Relaxed structures from a DFT study of a neutral Zn atom on Ga's site in clean GaAs(001)-c(4×4)β

They can include metastable forms and reference structures, such as a clean host or a free molecule. Learned potentials proposed many of the starting structures, and made any amorphous part.

A slab (As62Ga47H12Zn), relaxed in r2SCAN+rVV10 with the first 28 atoms held:
122
Lattice="11.2954 0 0 0 11.2954 0 0 0 32.5" pbc="T T F"
H 3.413 0.589 6
H 9.061 0.589 6
H 5.058 2.235 6
H 10.706 2.235 6
H 0.589 3.413 6
H 6.237 3.413 6
H 3.413 6.237 6
H 9.061 6.237 6
H 5.058 7.882 6
H 10.706 7.882 6
H 0.589 9.061 6
H 6.237 9.061 6
As 4.236 1.412 6.994
As 9.883 1.412 6.994
As 1.412 4.236 6.994
As 7.06 4.236 6.994
As 4.236 7.06 6.994
As 9.883 7.06 6.994
As 1.412 9.883 6.994
As 7.06 9.883 6.994
Ga 0 0 8.406
Ga 5.648 0 8.406
Ga 2.824 2.824 8.406
Ga 8.472 2.824 8.406
Ga 0 5.648 8.406
Ga 5.648 5.648 8.406
Ga 2.824 8.472 8.406
Ga 8.472 8.472 8.406
As 1.423 1.378 9.812
As 7.066 1.378 9.824
As 4.196 4.243 9.818
As 9.85 4.24 9.82
As 1.416 7.026 9.822
As 7.066 7.029 9.811
As 4.202 9.89 9.815
As 9.848 9.886 9.819
Ga 5.632 2.821 11.216
Ga 11.256 2.772 11.209
Ga 5.624 8.447 11.201
Ga 11.264 8.44 11.215
Ga 2.759 5.586 11.268
Ga 8.39 5.577 11.259
Ga 2.768 11.239 11.258
Ga 8.435 11.25 11.272
As 4.206 1.374 12.626
As 9.839 1.396 12.636
As 4.202 7.033 12.624
As 9.84 7.01 12.626
As 1.342 4.179 12.665
As 7.024 4.171 12.674
As 1.368 9.829 12.665
As 7.004 9.835 12.661
Ga 2.787 2.775 14.05
Ga 5.621 5.612 14.023
Ga 11.246 11.284 14.024
Zn 8.456 2.795 14.057
Ga 11.225 5.599 14.08
Ga 2.806 8.434 14.057
Ga 8.435 8.423 14.051
Ga 5.609 11.267 14.076
As 7.034 1.386 15.436
As 4.203 4.201 15.441
As 1.377 7.022 15.448
As 9.841 9.858 15.44
As 1.367 1.375 15.474
As 9.829 4.192 15.498
As 7.026 7.011 15.477
As 4.197 9.844 15.499
Ga 5.613 2.761 16.833
Ga 2.781 5.597 16.847
Ga 11.264 8.452 16.839
Ga 8.417 11.275 16.839
Ga 11.261 2.811 16.894
Ga 8.448 5.614 16.907
Ga 5.63 8.424 16.904
Ga 2.776 11.269 16.903
As 9.849 1.346 18.282
As 4.192 1.412 18.298
As 1.416 4.197 18.307
As 6.994 4.166 18.278
As 4.169 6.996 18.283
As 9.881 7.062 18.29
As 1.34 9.852 18.297
As 7.052 9.875 18.294
Ga 8.429 2.76 19.672
Ga 5.53 5.523 19.683
Ga 11.288 5.623 19.68
Ga 2.761 8.429 19.68
Ga 8.523 8.523 19.697
Ga 5.615 11.287 19.679
Ga 2.79 2.788 19.768
Ga 11.253 11.268 19.754
As 7.023 7.021 20.881
As 9.913 4.134 21.027
As 4.131 9.915 21.032
As 7.024 1.377 21.148
As 1.373 1.376 21.159
As 1.377 7.026 21.153
As 4.168 4.167 21.273
As 9.884 9.89 21.273
Ga 8.434 5.607 22.205
Ga 5.61 8.436 22.204
Ga 11.259 2.786 22.596
Ga 2.78 11.262 22.599
Ga 8.534 0.171 22.655
Ga 5.511 2.583 22.654
Ga 2.585 5.51 22.655
Ga 0.167 8.541 22.655
As 7.086 4.323 23.749
As 9.722 6.962 23.743
As 4.325 7.086 23.746
As 6.96 9.723 23.745
As 4.11 1.282 24.192
As 9.934 1.473 24.193
As 1.28 4.111 24.191
As 1.469 9.937 24.196
As 6.117 6.119 25.194
As 7.93 7.93 25.191
As 8.818 3.405 25.273
As 10.648 5.237 25.27
As 3.401 8.814 25.271
As 5.231 10.646 25.269

A slab (As62Ga47H12Zn), relaxed in r2SCAN+rVV10 with the first 28 atoms held:
122
Lattice="11.2954 0 0 0 11.2954 0 0 0 32.5" pbc="T T F"
H 3.413 0.589 6
H 9.061 0.589 6
H 5.058 2.235 6
H 10.706 2.235 6
H 0.589 3.413 6
H 6.237 3.413 6
H 3.413 6.237 6
H 9.061 6.237 6
H 5.058 7.882 6
H 10.706 7.882 6
H 0.589 9.061 6
H 6.237 9.061 6
As 4.236 1.412 6.994
As 9.883 1.412 6.994
As 1.412 4.236 6.994
As 7.06 4.236 6.994
As 4.236 7.06 6.994
As 9.883 7.06 6.994
As 1.412 9.883 6.994
As 7.06 9.883 6.994
Ga 0 0 8.406
Ga 5.648 0 8.406
Ga 2.824 2.824 8.406
Ga 8.472 2.824 8.406
Ga 0 5.648 8.406
Ga 5.648 5.648 8.406
Ga 2.824 8.472 8.406
Ga 8.472 8.472 8.406
As 1.417 1.378 9.821
As 7.071 1.378 9.815
As 4.202 4.24 9.827
As 9.844 4.244 9.81
As 1.419 7.029 9.817
As 7.064 7.026 9.816
As 4.201 9.886 9.811
As 9.851 9.889 9.823
Ga 5.61 2.769 11.218
Ga 11.278 2.823 11.207
Ga 5.615 8.442 11.202
Ga 11.274 8.446 11.214
Ga 2.741 5.576 11.272
Ga 8.409 5.586 11.255
Ga 2.789 11.248 11.262
Ga 8.415 11.241 11.267
As 4.187 1.382 12.637
As 9.859 1.387 12.626
As 4.202 7.021 12.625
As 9.841 7.023 12.624
As 1.364 4.164 12.677
As 7.002 4.185 12.662
As 1.369 9.842 12.664
As 7.004 9.823 12.662
Zn 2.79 2.771 14.048
Ga 11.251 5.599 14.031
Ga 8.436 8.422 14.049
Ga 5.586 11.266 14.032
Ga 8.447 2.792 14.058
Ga 5.597 5.612 14.071
Ga 2.805 8.434 14.058
Ga 11.269 11.285 14.069
As 7.015 1.374 15.444
As 4.184 4.189 15.436
As 1.378 7.01 15.444
As 9.842 9.847 15.444
As 1.386 1.384 15.471
As 9.848 4.202 15.496
As 7.026 7.022 15.482
As 4.196 9.855 15.495
Ga 5.596 2.808 16.834
Ga 2.802 5.593 16.841
Ga 11.273 8.442 16.839
Ga 8.436 11.27 16.845
Ga 11.274 2.761 16.892
Ga 8.426 5.614 16.912
Ga 5.617 8.432 16.905
Ga 2.755 11.271 16.898
As 9.841 1.346 18.299
As 4.198 1.41 18.283
As 1.407 4.197 18.289
As 7.001 4.163 18.296
As 4.164 7.004 18.29
As 9.883 7.05 18.283
As 1.342 9.841 18.304
As 7.047 9.882 18.288
Ga 2.787 2.785 19.749
Ga 8.428 2.759 19.693
Ga 5.526 5.529 19.685
Ga 11.29 5.614 19.679
Ga 2.76 8.428 19.693
Ga 8.52 8.519 19.684
Ga 5.611 11.293 19.679
Ga 11.255 11.258 19.755
As 7.024 7.025 20.88
As 9.917 4.134 21.036
As 4.132 9.919 21.035
As 1.375 1.375 21.152
As 7.018 1.374 21.156
As 1.374 7.019 21.156
As 4.162 4.163 21.265
As 9.88 9.882 21.269
Ga 8.434 5.609 22.206
Ga 5.61 8.438 22.205
Ga 11.264 2.781 22.598
Ga 2.779 11.264 22.599
Ga 8.533 0.164 22.655
Ga 5.503 2.584 22.655
Ga 2.583 5.504 22.656
Ga 0.163 8.535 22.655
As 7.081 4.323 23.745
As 9.72 6.96 23.747
As 4.323 7.083 23.743
As 6.959 9.722 23.749
As 4.104 1.284 24.196
As 9.934 1.467 24.191
As 1.282 4.105 24.196
As 1.466 9.935 24.192
As 6.114 6.117 25.192
As 7.927 7.927 25.196
As 8.814 3.399 25.267
As 10.646 5.23 25.27
As 3.397 8.812 25.267
As 5.226 10.645 25.27

A slab (As62Ga47H12Zn, net moment 0.9 μB), relaxed in r2SCAN+rVV10 with the first 28 atoms held:
122
Lattice="11.2954 0 0 0 11.2954 0 0 0 32.5" pbc="T T F"
H 3.413 0.589 6
H 9.061 0.589 6
H 5.058 2.235 6
H 10.706 2.235 6
H 0.589 3.413 6
H 6.237 3.413 6
H 3.413 6.237 6
H 9.061 6.237 6
H 5.058 7.882 6
H 10.706 7.882 6
H 0.589 9.061 6
H 6.237 9.061 6
As 4.236 1.412 6.994
As 9.883 1.412 6.994
As 1.412 4.236 6.994
As 7.06 4.236 6.994
As 4.236 7.06 6.994
As 9.883 7.06 6.994
As 1.412 9.883 6.994
As 7.06 9.883 6.994
Ga 0 0 8.406
Ga 5.648 0 8.406
Ga 2.824 2.824 8.406
Ga 8.472 2.824 8.406
Ga 0 5.648 8.406
Ga 5.648 5.648 8.406
Ga 2.824 8.472 8.406
Ga 8.472 8.472 8.406
As 1.421 1.375 9.815
As 7.07 1.374 9.819
As 4.199 4.245 9.82
As 9.847 4.246 9.814
As 1.422 7.022 9.819
As 7.068 7.022 9.814
As 4.199 9.893 9.815
As 9.847 9.893 9.82
Ga 5.615 2.789 11.206
Ga 11.261 2.789 11.198
Ga 5.612 8.435 11.196
Ga 11.261 8.435 11.206
Ga 2.755 5.58 11.269
Ga 8.4 5.577 11.258
Ga 2.754 11.227 11.26
Ga 8.401 11.226 11.269
As 4.193 1.367 12.622
As 9.844 1.375 12.622
As 4.199 7.021 12.624
As 9.835 7.013 12.619
As 1.348 4.171 12.663
As 7.003 4.177 12.665
As 1.357 9.822 12.664
As 6.994 9.814 12.662
Ga 2.783 2.766 14.057
Ga 8.439 2.777 14.064
Ga 5.597 5.611 14.061
Ga 11.228 5.599 14.055
Ga 2.794 8.422 14.063
Ga 8.42 8.403 14.058
Ga 5.585 11.244 14.056
Ga 11.244 11.259 14.053
As 7.014 1.356 15.445
As 1.363 7.003 15.442
As 9.831 9.833 15.442
As 1.371 1.359 15.473
As 4.189 4.191 15.457
As 9.836 4.191 15.492
As 7.014 7.003 15.488
As 4.191 9.837 15.491
Ga 11.253 8.426 16.846
Ga 5.614 2.777 16.861
Ga 11.26 2.771 16.9
Ga 2.772 5.607 16.865
Ga 8.4 5.578 16.925
Ga 5.587 8.4 16.918
Ga 2.772 11.249 16.907
Ga 8.425 11.246 16.855
As 9.847 1.322 18.285
As 4.187 1.396 18.291
As 1.406 4.175 18.297
As 6.98 4.163 18.306
As 4.175 6.969 18.297
As 9.864 7.028 18.277
As 1.329 9.835 18.289
As 7.037 9.85 18.283
Ga 8.407 2.743 19.649
Ga 2.75 8.393 19.646
Zn 5.472 5.471 19.69
Ga 11.269 5.593 19.673
Ga 8.5 8.489 19.702
Ga 11.247 11.238 19.749
Ga 5.604 11.264 19.673
Ga 2.784 2.77 19.778
As 7.003 6.979 20.834
As 9.899 4.101 21.02
As 4.119 9.878 21.015
As 1.359 1.344 21.149
As 7.008 1.356 21.132
As 1.375 6.987 21.131
As 4.152 4.135 21.272
As 9.877 9.861 21.252
Ga 8.405 5.589 22.17
Ga 5.603 8.386 22.168
Ga 8.512 0.132 22.624
Ga 5.472 2.557 22.626
Ga 11.241 2.751 22.586
Ga 2.566 5.445 22.63
Ga 0.144 8.487 22.62
Ga 2.764 11.226 22.579
As 7.061 4.288 23.719
As 9.707 6.922 23.728
As 4.309 7.032 23.716
As 6.948 9.682 23.723
As 4.116 1.22 24.171
As 9.902 1.436 24.171
As 1.248 4.085 24.186
As 1.464 9.871 24.159
As 8.783 3.363 25.244
As 6.1 6.078 25.165
As 7.918 7.897 25.163
As 3.386 8.76 25.238
As 5.219 10.595 25.246
As 10.617 5.195 25.255

A slab (As62Ga47H12Zn), relaxed in r2SCAN+rVV10 with the first 28 atoms held:
122
Lattice="11.2954 0 0 0 11.2954 0 0 0 32.5" pbc="T T F"
H 3.413 0.589 6
H 9.061 0.589 6
H 5.058 2.235 6
H 10.706 2.235 6
H 0.589 3.413 6
H 6.237 3.413 6
H 3.413 6.237 6
H 9.061 6.237 6
H 5.058 7.882 6
H 10.706 7.882 6
H 0.589 9.061 6
H 6.237 9.061 6
As 4.236 1.412 6.994
As 9.883 1.412 6.994
As 1.412 4.236 6.994
As 7.06 4.236 6.994
As 4.236 7.06 6.994
As 9.883 7.06 6.994
As 1.412 9.883 6.994
As 7.06 9.883 6.994
Ga 0 0 8.406
Ga 5.648 0 8.406
Ga 2.824 2.824 8.406
Ga 8.472 2.824 8.406
Ga 0 5.648 8.406
Ga 5.648 5.648 8.406
Ga 2.824 8.472 8.406
Ga 8.472 8.472 8.406
As 1.421 1.375 9.816
As 7.067 1.378 9.818
As 4.202 4.243 9.82
As 9.847 4.244 9.816
As 1.418 7.024 9.818
As 7.068 7.023 9.816
As 4.199 9.893 9.814
As 9.849 9.889 9.82
Ga 5.622 2.795 11.214
Ga 11.264 2.791 11.203
Ga 5.614 8.441 11.2
Ga 11.259 8.433 11.215
Ga 2.757 5.583 11.262
Ga 8.406 5.582 11.264
Ga 2.759 11.229 11.262
Ga 8.406 11.232 11.262
As 4.197 1.367 12.626
As 9.845 1.373 12.62
As 4.195 7.024 12.617
As 9.838 7.013 12.634
As 1.352 4.176 12.661
As 7.007 4.182 12.674
As 1.358 9.824 12.666
As 6.998 9.826 12.657
Ga 2.785 2.771 14.057
Ga 8.466 2.793 14.072
Ga 5.611 5.642 14.064
Ga 11.222 5.58 14.073
Ga 2.796 8.421 14.066
Ga 8.404 8.405 14.065
Ga 5.595 11.25 14.065
Ga 11.246 11.261 14.057
As 4.198 4.196 15.447
As 9.835 9.832 15.447
As 1.374 1.361 15.478
As 7.021 1.371 15.45
As 9.821 4.207 15.511
As 1.363 7.009 15.451
As 7.033 6.996 15.492
As 4.19 9.839 15.499
Ga 5.609 2.784 16.869
Ga 11.248 2.788 16.882
Ga 2.77 5.591 16.856
Zn 8.416 5.61 16.928
Ga 5.63 8.406 16.89
Ga 11.252 8.428 16.87
Ga 2.774 11.253 16.912
Ga 8.434 11.256 16.856
As 9.842 1.343 18.292
As 4.19 1.397 18.295
As 1.392 4.189 18.298
As 6.998 4.166 18.284
As 4.171 6.985 18.283
As 9.864 7.034 18.278
As 1.34 9.841 18.301
As 7.046 9.86 18.288
Ga 8.399 2.756 19.677
Ga 5.526 5.492 19.684
Ga 11.271 5.635 19.677
Ga 2.758 8.413 19.684
Ga 8.54 8.502 19.684
Ga 5.615 11.274 19.683
Ga 2.778 2.781 19.758
Ga 11.248 11.255 19.758
As 7.019 7.011 20.868
As 9.906 4.125 21.02
As 4.133 9.898 21.033
As 1.368 1.367 21.155
As 7.021 1.356 21.159
As 1.379 7.009 21.159
As 4.151 4.154 21.276
As 9.877 9.879 21.276
Ga 8.427 5.6 22.2
Ga 5.612 8.417 22.207
Ga 11.249 2.78 22.591
Ga 2.775 11.251 22.594
Ga 8.532 0.153 22.665
Ga 5.503 2.573 22.651
Ga 2.578 5.496 22.665
Ga 0.16 8.526 22.651
As 7.08 4.311 23.746
As 9.715 6.948 23.746
As 4.322 7.069 23.75
As 6.959 9.705 23.752
As 4.106 1.266 24.188
As 9.933 1.462 24.192
As 1.271 4.095 24.194
As 1.466 9.921 24.189
As 6.113 6.1 25.198
As 7.926 7.913 25.198
As 8.808 3.388 25.271
As 10.639 5.22 25.271
As 3.395 8.803 25.269
As 5.225 10.634 25.269

A slab (As62Ga47H12Zn), relaxed in r2SCAN+rVV10 with the first 28 atoms held:
122
Lattice="11.2954 0 0 0 11.2954 0 0 0 32.5" pbc="T T F"
H 3.413 0.589 6
H 9.061 0.589 6
H 5.058 2.235 6
H 10.706 2.235 6
H 0.589 3.413 6
H 6.237 3.413 6
H 3.413 6.237 6
H 9.061 6.237 6
H 5.058 7.882 6
H 10.706 7.882 6
H 0.589 9.061 6
H 6.237 9.061 6
As 4.236 1.412 6.994
As 9.883 1.412 6.994
As 1.412 4.236 6.994
As 7.06 4.236 6.994
As 4.236 7.06 6.994
As 9.883 7.06 6.994
As 1.412 9.883 6.994
As 7.06 9.883 6.994
Ga 0 0 8.406
Ga 5.648 0 8.406
Ga 2.824 2.824 8.406
Ga 8.472 2.824 8.406
Ga 0 5.648 8.406
Ga 5.648 5.648 8.406
Ga 2.824 8.472 8.406
Ga 8.472 8.472 8.406
As 1.418 1.379 9.817
As 7.068 1.372 9.815
As 4.202 4.241 9.826
As 9.853 4.243 9.811
As 1.414 7.024 9.816
As 7.064 7.026 9.82
As 4.202 9.895 9.81
As 9.85 9.888 9.824
Ga 5.647 2.806 11.216
Ga 11.27 2.802 11.204
Ga 5.595 8.434 11.206
Ga 11.267 8.439 11.214
Ga 2.776 5.613 11.271
Ga 8.4 5.567 11.259
Ga 2.769 11.239 11.257
Ga 8.409 11.234 11.267
As 4.203 1.378 12.625
As 9.854 1.381 12.626
As 4.218 7.018 12.633
As 9.835 7.016 12.626
As 1.362 4.184 12.663
As 6.995 4.199 12.674
As 1.363 9.835 12.664
As 7 9.815 12.662
Ga 8.436 2.804 14.03
Zn 5.611 5.631 14.047
Ga 2.819 8.422 14.031
Ga 11.258 11.272 14.047
Ga 2.802 2.786 14.067
Ga 11.241 5.611 14.057
Ga 8.424 8.408 14.072
Ga 5.599 11.254 14.057
As 7.024 1.38 15.443
As 4.21 4.211 15.434
As 1.387 7.017 15.443
As 9.846 9.85 15.444
As 1.376 1.371 15.476
As 9.833 4.205 15.495
As 7.014 7.007 15.478
As 4.202 9.837 15.495
Ga 5.584 2.791 16.832
Ga 2.788 5.576 16.838
Ga 11.276 8.442 16.839
Ga 8.439 11.27 16.845
Ga 11.265 2.791 16.896
Ga 8.418 5.644 16.907
Ga 5.651 8.422 16.9
Ga 2.787 11.259 16.901
As 9.851 1.347 18.291
As 4.202 1.402 18.298
As 1.403 4.198 18.304
As 6.997 4.164 18.278
As 4.169 6.996 18.272
As 9.893 7.052 18.289
As 1.347 9.846 18.296
As 7.052 9.889 18.296
Ga 8.427 2.764 19.678
Ga 5.526 5.527 19.676
Ga 11.289 5.621 19.691
Ga 2.77 8.423 19.678
Ga 8.527 8.523 19.683
Ga 5.62 11.288 19.693
Ga 2.788 2.784 19.754
Ga 11.262 11.261 19.754
As 7.026 7.024 20.872
As 9.913 4.134 21.034
As 4.134 9.909 21.036
As 1.378 1.374 21.155
As 7.028 1.38 21.156
As 1.383 7.025 21.155
As 4.167 4.165 21.264
As 9.887 9.885 21.268
Ga 8.435 5.615 22.204
Ga 5.615 8.431 22.207
Ga 11.265 2.783 22.595
Ga 2.785 11.261 22.598
Ga 8.543 0.167 22.653
Ga 5.511 2.591 22.655
Ga 2.588 5.507 22.653
Ga 0.17 8.539 22.655
As 7.086 4.327 23.745
As 9.724 6.963 23.746
As 4.327 7.083 23.748
As 6.965 9.721 23.745
As 4.11 1.283 24.193
As 9.943 1.468 24.191
As 1.285 4.108 24.19
As 1.47 9.939 24.195
As 6.118 6.114 25.197
As 7.932 7.93 25.195
As 8.816 3.399 25.266
As 10.648 5.229 25.266
As 3.403 8.817 25.268
As 5.235 10.648 25.267
